Relaxed crystal structures

BaAg2Ga (R-3m), relaxed in r2SCAN:
{"group": "R-3m", "cell": {"a": 4.618, "c": 17.261}, "sites": [["Ba", "3a", 0, 0, 0], ["Ag", "6c", 0, 0, 0.1955], ["Ga", "3b", 0, 0, 0.5]]}
